Relaxed structures from a DFT study of a Si dangling bond (backed by one Ge, one O and one Si) near the interface of SiO2 on Si0.5Ge0.5(001) strained to Si

They can include metastable forms and reference structures, such as a clean host or a free molecule. Learned potentials proposed many of the starting structures, and made any amorphous part.

A periodic cell (Ge44H5O69Si89, net moment 1 μB), relaxed in r2SCAN:
207
Lattice="10.8886 0 0 0 10.8886 0 0.5626 0.159 30.5215" pbc="T T T"
O 2.87 8.131 0.147
O 8.385 2.652 0.259
Si 1.687 7.07 0.603
Si 3.946 9.284 0.649
Si 1.486 1.278 0.734
Si 4.346 4.138 0.654
Si 7.552 7.361 0.75
Si 7.278 1.534 0.76
Si 9.468 3.764 0.823
Si 9.193 9.139 0.777
Si 2.796 5.401 1.906
Ge 5.653 8.207 1.943
Ge 5.707 2.786 2.038
Si 8.337 5.486 1.983
Ge 0.162 8.226 1.996
Ge 0.152 2.627 2.145
Si 2.834 10.82 2.057
Si 8.279 10.828 2.134
Ge 4.225 6.761 3.322
Ge 4.233 1.368 3.377
Si 1.542 4.074 3.416
Ge 9.722 6.777 3.439
Ge 9.648 1.267 3.547
Si 7.025 4.15 3.455
Si 1.507 9.52 3.48
Si 6.89 9.541 3.495
Si 2.9 2.75 4.801
Si 8.335 2.76 4.844
Ge 5.571 5.417 4.836
Si 2.896 8.15 4.778
Si 8.317 8.18 4.804
Ge 0.178 5.384 4.868
Ge 0.152 10.805 4.938
Ge 5.546 10.884 4.888
Ge 1.558 1.372 6.237
Ge 6.985 1.386 6.25
Si 4.209 4.069 6.246
Ge 1.583 6.792 6.237
Ge 6.984 6.811 6.231
Si 4.168 9.5 6.239
Si 9.666 4.056 6.266
Si 9.622 9.476 6.281
Si 8.308 5.398 7.631
Ge 0.161 8.159 7.65
Ge 5.589 8.2 7.647
Si 2.848 10.844 7.641
Ge 0.166 2.733 7.673
Ge 5.601 2.76 7.663
Si 2.883 5.4 7.66
Si 8.301 10.855 7.654
Ge 4.191 1.349 9.024
Ge 9.658 6.758 9.04
Ge 9.644 1.338 9.076
Si 1.554 4.066 9.068
Si 6.993 4.086 9.07
Ge 4.214 6.797 9.071
Si 1.519 9.518 9.059
Si 6.958 9.539 9.063
Si 8.309 8.161 10.404
Si 2.896 2.732 10.457
Si 8.314 2.745 10.481
Ge 5.611 5.408 10.484
Ge 11.041 5.374 10.463
Si 2.863 8.198 10.462
Ge 11.032 10.833 10.489
Ge 5.559 10.882 10.457
Si 9.602 9.472 11.827
Ge 1.569 1.347 11.866
Ge 6.919 1.395 11.883
Si 4.227 4.062 11.877
Si 9.671 4.058 11.893
Ge 1.546 6.771 11.855
Ge 7.014 6.807 11.878
Si 4.177 9.563 11.866
Ge 10.964 8.107 13.219
Ge 5.593 8.237 13.21
Si 8.223 10.796 13.181
Ge 11.076 2.719 13.274
Si 2.915 5.404 13.264
Si 8.348 5.408 13.296
Si 2.872 10.878 13.334
Ge 5.567 2.786 13.383
Ge 9.607 1.239 14.508
Ge 4.274 6.841 14.633
Si 1.463 9.433 14.563
Si 1.597 4.068 14.664
Si 6.919 9.533 14.682
Ge 4.178 1.387 14.834
Si 7.025 4.141 14.752
Ge 9.647 6.772 14.77
Si 10.939 10.713 15.866
Si 8.379 2.65 15.972
Si 2.807 8.158 15.974
Ge 11.133 5.377 16.102
Ge 5.821 5.703 16.131
Si 8.271 8.23 16.09
Si 3.027 2.986 16.229
Ge 5.621 10.879 16.189
O 1.086 0.886 16.565
Si 10.083 3.6 17.254
Si 7.322 1.158 17.43
Si 4.239 4.591 17.369
Si 1.836 6.571 17.402
Si 3.977 9.594 17.366
Si 9.446 9.746 17.377
Si 0.808 1.992 17.718
O 2.303 2.642 17.72
Ge 6.948 7.18 17.784
O 3.074 5.624 17.919
O 8.417 10.92 17.924
H 3.06 10.546 18.053
H 9.652 3.987 18.609
O 6.824 2.005 18.735
O 5.024 3.964 18.651
O 1.122 7.2 18.724
O 10.006 8.953 18.703
Si 5.339 8.55 18.898
O 11.218 1.178 19.034
Si 6.337 3.399 19.398
O 7.557 4.477 19.436
O 9.606 6.405 19.473
Si 10.648 7.659 19.452
Si 8.022 6.03 19.662
O 5.935 9.847 19.737
O 4.761 7.521 20.05
Si 10.934 1.224 20.622
O 5.874 3.099 20.901
O 11.054 8.126 20.946
O 9.344 1.171 20.99
O 0.685 2.599 21.146
O 7.753 6.346 21.248
Si 5.645 10.406 21.236
O 4.657 0.79 21.308
O 0.714 10.769 21.25
O 3.273 2.977 21.496
Si 4.726 2.348 21.747
Si 4.567 7.667 21.657
O 7.049 10.888 21.848
O 1.6 4.964 21.883
Si 10.944 9.432 21.893
Si 1.794 3.345 22.045
O 3.041 7.271 22.01
Si 8.604 0.251 22.115
O 4.939 9.197 22.064
O 9.364 9.71 22.145
O 5.524 6.67 22.484
Si 7.028 6.123 22.687
Si 2.327 6.066 22.819
O 7.012 4.561 23.137
O 5.204 2.553 23.284
O 0.795 9.156 23.292
O 8.742 0.971 23.548
O 1.53 2.817 23.546
O 3.469 5.242 23.62
O 1.314 6.667 23.917
O 7.71 6.981 23.881
Si 6.216 3.521 24.105
H 1.995 3.21 24.292
Si 0.668 8.045 24.455
O 10.022 7.754 24.78
Si 8.086 1.214 24.996
O 7.211 2.574 24.951
O 5.368 4.402 25.168
Si 3.927 5.121 25.154
Si 8.579 7.238 25.223
O 7.171 10.813 25.409
O 2.786 4.17 25.814
O 4.016 6.577 25.837
O 1.397 8.575 25.775
O 9.308 1.44 26.027
O 8.706 5.838 26.044
O 7.957 8.393 26.184
O 5.436 8.82 26.202
H 2.848 10.586 26.296
Si 6.867 9.571 26.416
O 0.741 2.716 26.616
Si 4.538 7.664 26.921
Si 2.162 9.441 26.902
Si 10.149 2.259 27.129
Si 2.015 3.579 27.102
O 9.353 3.63 27.485
Si 8.949 5.204 27.514
O 3.261 8.425 27.568
O 3.044 2.618 27.895
O 6.883 10.207 27.913
O 5.231 4.149 27.951
O 1.598 4.831 28.026
O 5.396 6.833 28.027
O 1.089 9.986 27.983
O 10.15 6.054 28.233
O 5.325 1.467 28.318
O 7.571 5.335 28.343
O 10.366 1.229 28.364
Si 4.496 2.831 28.569
Si 5.988 5.439 28.61
Si 6.141 0.244 29.015
Si 0.575 5.545 29.049
Si 11.118 10.848 29.045
O 1.401 6.717 29.802
H 7.796 7.291 29.843
O 10.054 9.857 29.766
O 5.108 10.202 29.846
O 7.253 0.919 29.969
O 4.295 3.16 30.145
O 10.934 4.437 30.09
O 1.213 0.505 30.199
O 5.725 5.37 30.215

A periodic cell (Ge44H5O69Si89, charge +1), relaxed in HSE06:
207
Lattice="10.8886 0 0 0 10.8886 0 0.5626 0.159 30.5215" pbc="T T T"
O 2.861 8.105 0.153
O 8.382 2.633 0.264
Si 1.675 7.045 0.599
Si 3.969 9.224 0.63
Si 7.263 1.521 0.747
Si 4.276 4.088 0.658
Si 7.572 7.362 0.728
Si 9.442 3.767 0.794
Si 9.217 9.147 0.774
Si 1.296 1.072 1.003
Si 2.791 5.401 1.92
Ge 5.675 8.18 1.941
Ge 5.693 2.772 2.02
Si 8.337 5.488 1.969
Ge 0.163 8.209 2
Si 2.918 10.758 2.096
Si 8.269 10.817 2.119
Ge 0.128 2.709 2.187
Ge 4.24 6.747 3.324
Ge 4.257 1.377 3.409
Si 7.021 4.146 3.43
Ge 9.719 6.764 3.441
Ge 9.648 1.23 3.549
Si 1.574 4.094 3.461
Si 1.498 9.497 3.495
Si 6.896 9.528 3.494
Si 2.908 2.741 4.827
Si 8.344 2.769 4.822
Ge 5.585 5.407 4.836
Si 2.921 8.145 4.78
Si 8.319 8.171 4.803
Ge 0.177 5.39 4.886
Ge 5.563 10.868 4.899
Ge 0.165 10.797 4.955
Ge 7.007 1.383 6.241
Ge 1.595 6.798 6.241
Ge 6.989 6.804 6.234
Si 4.177 9.495 6.249
Ge 1.564 1.368 6.257
Si 9.667 4.05 6.268
Si 4.224 4.067 6.253
Si 9.622 9.463 6.283
Si 8.314 5.392 7.631
Si 2.859 10.835 7.649
Ge 0.164 2.731 7.68
Ge 5.62 2.755 7.66
Si 2.895 5.401 7.66
Ge 0.17 8.158 7.653
Ge 5.596 8.192 7.652
Si 8.313 10.852 7.652
Ge 4.208 1.345 9.021
Ge 9.667 6.75 9.037
Ge 9.649 1.332 9.082
Si 1.563 4.067 9.063
Si 7.005 4.082 9.072
Ge 4.221 6.793 9.078
Si 1.527 9.515 9.062
Si 6.968 9.537 9.059
Si 2.908 2.733 10.447
Si 8.318 8.159 10.396
Si 8.319 2.742 10.483
Ge 5.622 5.403 10.483
Ge 11.053 5.372 10.462
Si 2.868 8.196 10.463
Ge 11.042 10.829 10.489
Ge 5.573 10.878 10.457
Si 9.609 9.467 11.821
Ge 1.583 1.346 11.857
Ge 6.927 1.394 11.887
Si 4.234 4.059 11.871
Si 9.678 4.056 11.887
Ge 1.554 6.77 11.859
Ge 7.025 6.807 11.872
Si 4.182 9.562 11.86
Ge 10.968 8.108 13.218
Ge 5.598 8.235 13.2
Si 8.233 10.788 13.174
Ge 11.087 2.718 13.261
Si 2.928 5.4 13.258
Si 8.357 5.406 13.286
Si 2.882 10.877 13.326
Ge 5.57 2.785 13.381
Ge 9.621 1.236 14.494
Si 1.607 4.064 14.65
Ge 4.283 6.839 14.626
Si 1.475 9.437 14.558
Si 7.032 4.143 14.74
Si 6.925 9.53 14.671
Ge 4.181 1.384 14.831
Ge 9.649 6.769 14.765
Si 8.388 2.648 15.947
Si 10.946 10.712 15.858
Si 2.817 8.156 15.965
Ge 11.143 5.373 16.08
Ge 5.832 5.705 16.122
Si 8.264 8.223 16.079
Si 3.025 2.983 16.222
Ge 5.63 10.874 16.178
O 1.082 0.873 16.58
Si 10.087 3.599 17.228
Si 7.333 1.161 17.409
Si 4.243 4.588 17.354
Si 1.843 6.566 17.387
Si 3.987 9.591 17.357
Si 9.444 9.741 17.354
Si 0.807 1.993 17.717
O 2.298 2.644 17.703
Ge 6.95 7.178 17.785
O 3.082 5.624 17.896
O 8.427 10.922 17.892
H 3.068 10.548 18.03
O 5.038 3.965 18.627
H 9.64 4.006 18.57
O 6.836 2.017 18.703
O 1.118 7.192 18.699
O 10.009 8.94 18.667
Si 5.341 8.555 18.901
O 11.216 1.208 19.045
Si 6.344 3.4 19.38
O 7.562 4.477 19.429
Si 10.652 7.661 19.432
O 9.611 6.409 19.471
Si 8.032 6.025 19.663
O 5.928 9.854 19.734
O 4.765 7.531 20.051
Si 10.932 1.242 20.631
O 5.871 3.092 20.876
O 11.066 8.147 20.915
O 9.345 1.188 21.003
O 0.681 2.615 21.158
O 7.765 6.335 21.247
Si 5.641 10.414 21.231
O 4.652 0.795 21.301
O 0.709 10.785 21.253
O 3.273 2.989 21.482
Si 4.723 2.353 21.727
Si 4.578 7.678 21.656
O 7.046 10.897 21.836
O 1.601 4.968 21.919
Si 10.938 9.441 21.871
Si 1.8 3.348 22.049
O 3.059 7.265 22.012
Si 8.601 0.248 22.104
O 4.937 9.208 22.061
O 9.355 9.707 22.107
O 5.548 6.697 22.486
Si 7.041 6.129 22.684
Si 2.345 6.072 22.832
O 7.001 4.572 23.144
O 5.2 2.562 23.263
O 0.763 9.153 23.281
O 1.558 2.794 23.544
O 8.744 0.931 23.555
O 3.487 5.244 23.626
O 1.359 6.694 23.943
O 7.738 6.975 23.88
Si 6.211 3.517 24.09
H 2.029 3.183 24.283
Si 0.673 8.059 24.454
O 10.047 7.717 24.816
O 7.21 2.563 24.922
Si 8.068 1.199 24.982
O 5.365 4.369 25.181
Si 3.935 5.102 25.155
Si 8.587 7.238 25.227
O 7.14 10.814 25.408
O 2.788 4.157 25.813
O 1.382 8.641 25.768
O 4.027 6.548 25.851
O 9.274 1.425 26.038
O 8.674 5.852 26.077
O 7.971 8.412 26.171
O 5.447 8.783 26.224
H 2.917 10.592 26.283
Si 6.861 9.566 26.405
O 0.705 2.733 26.574
Si 4.536 7.635 26.929
Si 2.2 9.461 26.881
Si 10.128 2.266 27.101
Si 1.98 3.58 27.074
O 9.329 3.625 27.484
Si 8.907 5.192 27.528
O 3.259 8.412 27.553
O 2.969 2.603 27.902
O 6.863 10.217 27.901
O 5.169 4.1 28.001
O 1.556 4.833 27.995
O 1.173 10.043 28
O 5.359 6.793 28.057
O 10.392 1.251 28.349
O 10.096 6.032 28.283
O 5.246 1.442 28.378
O 7.524 5.288 28.358
Si 4.405 2.799 28.602
Si 5.942 5.393 28.623
Si 6.12 0.231 29.01
Si 0.551 5.527 29.041
Si 11.169 10.895 29.018
O 1.384 6.683 29.813
H 7.805 7.278 29.828
O 10.156 9.911 29.802
O 5.117 10.164 29.851
O 7.233 0.91 29.962
O 10.951 4.401 30.089
O 1.286 0.637 30.163
O 4.133 3.112 30.188
O 5.672 5.302 30.227

A periodic cell (Ge44H5O69Si89, net moment 1 μB), relaxed in HSE06:
207
Lattice="10.8886 0 0 0 10.8886 0 0.5626 0.159 30.5215" pbc="T T T"
O 2.876 8.128 0.165
O 8.379 2.656 0.282
Si 4.349 4.138 0.65
Si 1.696 7.066 0.615
Si 1.489 1.277 0.743
Si 3.95 9.282 0.66
Si 7.278 1.534 0.773
Si 9.461 3.765 0.843
Si 7.564 7.366 0.769
Si 9.206 9.145 0.792
Si 2.806 5.401 1.912
Ge 5.7 2.784 2.044
Si 8.335 5.488 2.002
Ge 0.167 8.221 2.009
Ge 5.659 8.206 1.953
Si 2.829 10.812 2.063
Si 8.28 10.827 2.144
Ge 0.152 2.625 2.154
Ge 4.23 6.76 3.329
Ge 4.228 1.365 3.38
Si 1.548 4.073 3.417
Si 7.021 4.15 3.461
Ge 9.723 6.776 3.45
Si 1.51 9.516 3.49
Si 6.893 9.541 3.503
Ge 9.648 1.266 3.556
Si 2.9 2.75 4.804
Si 8.333 2.763 4.846
Ge 5.571 5.417 4.843
Si 2.901 8.149 4.783
Si 8.318 8.182 4.809
Ge 0.183 5.381 4.871
Ge 0.153 10.802 4.944
Ge 5.545 10.884 4.89
Ge 1.559 1.373 6.239
Si 4.206 4.069 6.249
Ge 1.587 6.791 6.24
Ge 6.985 6.812 6.234
Si 4.168 9.5 6.242
Ge 6.985 1.386 6.251
Si 9.665 4.056 6.266
Si 9.62 9.476 6.285
Si 8.31 5.398 7.629
Ge 0.162 8.159 7.647
Ge 5.589 8.202 7.647
Si 2.849 10.843 7.64
Ge 0.164 2.734 7.673
Ge 5.601 2.761 7.662
Si 2.885 5.4 7.662
Si 8.301 10.856 7.654
Ge 4.192 1.35 9.021
Ge 9.659 6.759 9.037
Ge 9.642 1.34 9.076
Si 1.555 4.067 9.065
Si 6.995 4.087 9.066
Ge 4.213 6.799 9.071
Si 1.52 9.519 9.055
Si 6.96 9.541 9.061
Si 8.309 8.163 10.397
Si 2.896 2.735 10.451
Si 8.312 2.748 10.478
Ge 5.614 5.409 10.478
Ge 11.043 5.377 10.459
Si 2.861 8.202 10.458
Ge 11.033 10.834 10.482
Ge 5.562 10.884 10.454
Si 9.601 9.474 11.819
Ge 1.572 1.348 11.857
Ge 6.919 1.399 11.882
Si 4.227 4.064 11.868
Si 9.668 4.062 11.884
Ge 1.547 6.775 11.853
Ge 7.016 6.81 11.871
Si 4.173 9.567 11.858
Ge 10.962 8.114 13.214
Ge 5.589 8.24 13.197
Si 8.225 10.794 13.172
Ge 11.076 2.723 13.259
Si 2.919 5.406 13.254
Si 8.348 5.41 13.285
Si 2.872 10.88 13.326
Ge 5.562 2.79 13.376
Ge 9.612 1.242 14.494
Si 1.598 4.07 14.645
Ge 4.273 6.845 14.623
Si 1.466 9.441 14.559
Si 7.023 4.147 14.738
Si 6.915 9.535 14.668
Ge 4.173 1.389 14.827
Ge 9.641 6.776 14.759
Si 8.377 2.653 15.947
Si 10.937 10.717 15.857
Si 2.808 8.161 15.966
Ge 11.135 5.381 16.076
Ge 5.823 5.71 16.119
Si 8.256 8.228 16.076
Si 3.018 2.99 16.216
Ge 5.621 10.879 16.176
O 1.075 0.873 16.586
Si 10.078 3.607 17.223
Si 4.235 4.594 17.349
Si 7.324 1.165 17.408
Si 1.835 6.57 17.385
Si 3.982 9.594 17.358
Si 9.434 9.745 17.35
Si 0.798 2.003 17.712
O 2.29 2.652 17.7
Ge 6.944 7.18 17.781
O 3.073 5.628 17.898
O 8.418 10.926 17.894
H 3.066 10.549 18.04
O 5.028 3.967 18.623
H 9.637 4.011 18.568
O 6.827 2.018 18.706
O 1.11 7.195 18.7
O 9.999 8.944 18.665
Si 5.337 8.554 18.897
O 11.206 1.23 19.046
Si 6.334 3.403 19.377
O 7.553 4.479 19.427
Si 10.643 7.665 19.429
O 9.602 6.413 19.473
Si 8.022 6.028 19.661
O 5.927 9.853 19.731
O 4.765 7.533 20.053
Si 10.927 1.254 20.631
O 5.859 3.1 20.873
O 11.058 8.155 20.911
O 9.341 1.199 21.005
O 0.677 2.62 21.171
O 7.757 6.333 21.246
Si 5.642 10.415 21.227
O 0.706 10.792 21.239
O 4.651 0.795 21.294
O 3.267 2.98 21.497
Si 4.721 2.352 21.73
Si 4.577 7.681 21.658
O 7.046 10.9 21.83
O 1.608 4.975 21.9
Si 10.938 9.45 21.866
O 3.056 7.276 22.01
Si 8.599 0.258 22.108
Si 1.796 3.357 22.058
O 4.939 9.212 22.06
O 9.357 9.72 22.11
O 5.546 6.701 22.489
Si 7.039 6.129 22.689
Si 2.335 6.083 22.825
O 6.994 4.571 23.144
O 5.208 2.551 23.261
O 0.778 9.17 23.267
O 8.733 0.946 23.553
O 1.544 2.828 23.558
O 3.472 5.263 23.63
O 1.322 6.698 23.912
O 7.744 6.974 23.877
Si 6.206 3.516 24.096
H 1.987 3.238 24.305
Si 0.673 8.075 24.443
O 10.037 7.774 24.797
O 7.206 2.57 24.931
Si 8.083 1.215 24.996
O 5.345 4.37 25.168
Si 3.925 5.124 25.161
Si 8.596 7.247 25.224
O 7.171 10.823 25.434
O 1.416 8.628 25.742
O 2.763 4.201 25.819
O 4.046 6.573 25.842
O 9.31 1.462 26.014
O 8.728 5.855 26.052
O 7.958 8.401 26.174
O 5.442 8.822 26.225
H 2.876 10.609 26.331
Si 6.871 9.575 26.429
O 0.747 2.717 26.63
Si 4.543 7.661 26.931
Si 2.172 9.455 26.901
Si 10.151 2.263 27.125
Si 2.02 3.582 27.109
O 9.358 3.636 27.482
Si 8.963 5.211 27.516
O 3.254 8.416 27.556
O 3.073 2.625 27.87
O 6.886 10.205 27.928
O 5.264 4.142 27.956
O 5.391 6.828 28.04
O 1.089 9.982 27.98
O 1.604 4.809 28.061
O 10.167 6.049 28.238
O 10.357 1.217 28.346
O 5.332 1.465 28.337
O 7.584 5.354 28.341
Si 4.512 2.834 28.568
Si 6.002 5.439 28.615
Si 6.146 0.242 29.03
Si 11.128 10.855 29.039
Si 0.58 5.538 29.068
O 1.411 6.705 29.819
O 10.081 9.87 29.789
H 7.816 7.283 29.865
O 5.116 10.202 29.864
O 7.254 0.916 29.986
O 4.287 3.174 30.137
O 10.92 4.45 30.114
O 1.236 0.545 30.163
O 5.74 5.362 30.218

A periodic cell (Ge44H5O69Si89, charge -1), relaxed in HSE06:
207
Lattice="10.8886 0 0 0 10.8886 0 0.5626 0.159 30.5215" pbc="T T T"
O 2.887 8.141 0.176
Si 1.531 1.321 0.327
O 8.393 2.661 0.309
Si 1.708 7.079 0.621
Si 4.398 4.175 0.657
Si 3.928 9.327 0.692
Si 7.296 1.537 0.797
Si 7.532 7.331 0.811
Si 9.153 9.104 0.77
Si 9.5 3.744 0.895
Si 2.816 5.407 1.914
Si 2.729 0.026 1.96
Si 8.34 5.466 2.036
Ge 0.153 8.237 1.987
Ge 5.64 8.223 1.971
Ge 0.273 2.534 2.05
Ge 5.708 2.788 2.061
Si 8.303 10.819 2.144
Ge 4.191 1.351 3.338
Ge 4.223 6.769 3.338
Si 1.531 4.051 3.381
Ge 9.728 6.789 3.447
Si 1.523 9.558 3.438
Ge 9.697 1.298 3.507
Si 7.022 4.144 3.487
Si 6.901 9.549 3.502
Si 8.354 2.748 4.832
Si 2.9 2.757 4.78
Ge 0.192 5.378 4.847
Ge 5.564 5.421 4.848
Si 2.882 8.173 4.758
Si 8.322 8.189 4.808
Ge 0.151 10.805 4.917
Ge 5.534 10.899 4.864
Ge 1.559 1.374 6.217
Ge 6.986 1.386 6.232
Si 4.197 4.068 6.241
Si 9.671 4.06 6.25
Ge 1.586 6.798 6.22
Ge 6.986 6.816 6.229
Si 4.165 9.51 6.221
Si 9.625 9.488 6.275
Ge 5.603 2.764 7.647
Si 2.88 5.405 7.65
Si 8.313 5.397 7.619
Ge 0.162 8.162 7.634
Ge 5.585 8.21 7.632
Si 2.848 10.849 7.626
Si 8.297 10.859 7.643
Ge 0.169 2.736 7.657
Ge 4.192 1.355 9.009
Ge 9.658 6.763 9.027
Si 1.52 9.522 9.042
Ge 9.641 1.347 9.061
Si 1.554 4.07 9.056
Si 6.994 4.088 9.056
Ge 4.211 6.804 9.058
Si 6.958 9.544 9.052
Si 2.896 2.738 10.442
Ge 11.041 5.379 10.45
Si 2.859 8.206 10.448
Si 8.307 8.165 10.389
Ge 5.559 10.888 10.445
Si 8.312 2.751 10.469
Ge 5.612 5.413 10.466
Ge 11.031 10.838 10.47
Ge 1.569 1.35 11.849
Ge 1.545 6.778 11.844
Si 9.6 9.478 11.81
Ge 6.919 1.4 11.874
Si 4.226 4.069 11.859
Si 9.666 4.066 11.877
Ge 7.013 6.812 11.863
Si 4.171 9.571 11.851
Si 2.918 5.409 13.247
Ge 10.961 8.118 13.206
Ge 5.586 8.243 13.19
Si 8.225 10.797 13.169
Ge 11.074 2.725 13.251
Si 8.345 5.412 13.28
Si 2.869 10.883 13.32
Ge 5.561 2.793 13.369
Ge 9.611 1.246 14.493
Si 1.596 4.073 14.639
Ge 4.269 6.85 14.619
Si 1.462 9.444 14.556
Si 7.02 4.149 14.733
Si 6.912 9.536 14.663
Ge 4.171 1.393 14.821
Ge 9.639 6.78 14.752
Si 8.373 2.656 15.946
Si 10.934 10.718 15.856
Si 2.803 8.164 15.966
Ge 11.133 5.384 16.07
Ge 5.819 5.712 16.115
Si 8.251 8.227 16.073
Si 3.014 2.993 16.21
Ge 5.619 10.882 16.172
O 1.07 0.864 16.602
Si 10.076 3.61 17.218
Si 4.23 4.597 17.344
Si 9.428 9.745 17.346
Si 7.32 1.166 17.406
Si 1.83 6.572 17.385
Si 3.982 9.595 17.357
Si 0.795 2.007 17.713
O 2.287 2.655 17.697
Ge 6.942 7.178 17.782
O 3.069 5.63 17.899
O 8.415 10.928 17.895
H 3.07 10.547 18.046
O 5.023 3.967 18.619
H 9.641 4.015 18.566
O 6.82 2.016 18.708
O 1.103 7.194 18.703
O 9.994 8.945 18.663
Si 5.339 8.555 18.896
O 11.206 1.247 19.058
Si 6.328 3.404 19.374
O 7.551 4.477 19.422
Si 10.638 7.669 19.432
O 9.597 6.417 19.483
Si 8.017 6.025 19.667
O 5.933 9.853 19.73
O 4.769 7.537 20.057
Si 10.927 1.265 20.642
O 5.852 3.109 20.872
O 11.053 8.165 20.912
O 9.341 1.211 21.017
O 0.68 2.628 21.187
Si 5.644 10.422 21.222
O 0.704 10.799 21.245
O 4.65 0.8 21.277
O 7.752 6.311 21.256
O 3.265 2.983 21.51
Si 4.72 2.353 21.732
Si 4.58 7.689 21.662
O 7.045 10.912 21.827
O 1.611 4.986 21.909
Si 10.934 9.457 21.872
O 3.058 7.286 22.011
Si 8.596 0.269 22.118
Si 1.797 3.369 22.076
O 4.939 9.222 22.058
O 9.353 9.729 22.111
O 5.551 6.714 22.495
Si 7.035 6.122 22.704
Si 2.338 6.096 22.834
O 6.969 4.568 23.167
O 5.214 2.53 23.261
O 0.773 9.178 23.272
O 8.728 0.953 23.563
O 1.544 2.846 23.576
O 3.478 5.277 23.633
O 1.325 6.714 23.916
O 7.756 6.964 23.881
Si 6.19 3.501 24.117
H 1.95 3.278 24.332
Si 0.675 8.088 24.458
O 10.037 7.785 24.803
O 7.199 2.561 24.946
Si 8.092 1.214 25.018
O 5.305 4.334 25.18
Si 3.905 5.127 25.175
Si 8.603 7.235 25.237
O 7.193 10.812 25.449
O 1.423 8.646 25.748
O 2.7 4.248 25.812
O 4.064 6.576 25.846
O 9.329 1.471 26.015
O 8.752 5.833 26.041
O 7.951 8.381 26.183
O 5.441 8.834 26.24
H 2.844 10.619 26.423
Si 6.879 9.569 26.454
O 0.774 2.681 26.686
Si 4.553 7.662 26.946
Si 2.151 9.442 26.956
Si 2.045 3.571 27.134
Si 10.168 2.235 27.163
O 9.382 3.622 27.497
Si 9.008 5.204 27.517
O 3.25 8.394 27.568
O 3.183 2.647 27.786
O 6.908 10.198 27.946
O 5.351 4.15 27.958
O 5.423 6.832 28.035
O 1.047 9.918 28.031
O 1.642 4.764 28.125
O 10.235 6.047 28.183
O 5.385 1.467 28.341
O 7.639 5.389 28.347
O 10.336 1.156 28.357
Si 4.577 2.846 28.568
Si 6.055 5.456 28.628
Si 6.171 0.239 29.056
Si 0.604 5.54 29.087
Si 11.016 10.746 29.086
O 9.904 9.729 29.704
O 1.443 6.714 29.811
H 7.797 7.257 29.902
O 5.144 10.194 29.879
O 7.28 0.917 30.004
O 4.378 3.221 30.125
O 10.868 4.513 30.139
O 5.792 5.405 30.229
O 0.958 0.311 30.372
